Relaxed structures from a DFT study of a 3-layer stack of H-MoTe2 in AbA BcB CbC stacking; sites lettered from the bottom, anions in capitals

They can include metastable forms, forms that only their symmetry keeps from distorting, and reference structures, such as a clean host or a free molecule. Many lattices were held, and may come from another functional.

A free-standing sheet (3 Mo and 6 Te atoms), relaxed in r2SCAN+rVV10:
9
Lattice="3.0624 -1.7681 0 3.0624 1.7681 0 0 0 32" pbc="T T F"
Te 0 0 7.049
Mo 2.042 0 8.846
Te 0 0 10.646
Te 2.042 0 14.215
Mo 4.083 0 16.013
Te 2.042 0 17.813
Te 4.083 0 21.34
Mo 2.042 0 23.14
Te 4.083 0 24.937

A free-standing sheet (3 Mo and 6 Te atoms), relaxed in rev-vdW-DF2:
9
Lattice="3.0509 -1.7614 0 3.0509 1.7614 0 0 0 32" pbc="T T F"
Te 0 0 7.119
Mo 2.034 0 8.933
Te 0 0 10.753
Te 2.034 0 14.195
Mo 4.068 0 16.011
Te 2.034 0 17.831
Te 4.068 0 21.234
Mo 2.034 0 23.054
Te 4.068 0 24.869

A free-standing sheet (3 Mo and 6 Te atoms), relaxed in optB86b-vdW:
9
Lattice="3.047 -1.7592 0 3.047 1.7592 0 0 0 32" pbc="T T F"
Te 0 0 7.112
Mo 2.031 0 8.927
Te 0 0 10.747
Te 2.031 0 14.195
Mo 4.063 0 16.012
Te 2.031 0 17.833
Te 4.063 0 21.239
Mo 2.031 0 23.06
Te 4.063 0 24.875

A free-standing sheet (3 Mo and 6 Te atoms), relaxed in LDA:
9
Lattice="3.0005 -1.7324 0 3.0005 1.7324 0 0 0 32" pbc="T T F"
Te 0 0 7.275
Mo 2 0 9.074
Te 0 0 10.879
Te 2 0 14.215
Mo 4.001 0 16.016
Te 2 0 17.822
Te 4.001 0 21.103
Mo 2 0 22.908
Te 4.001 0 24.708
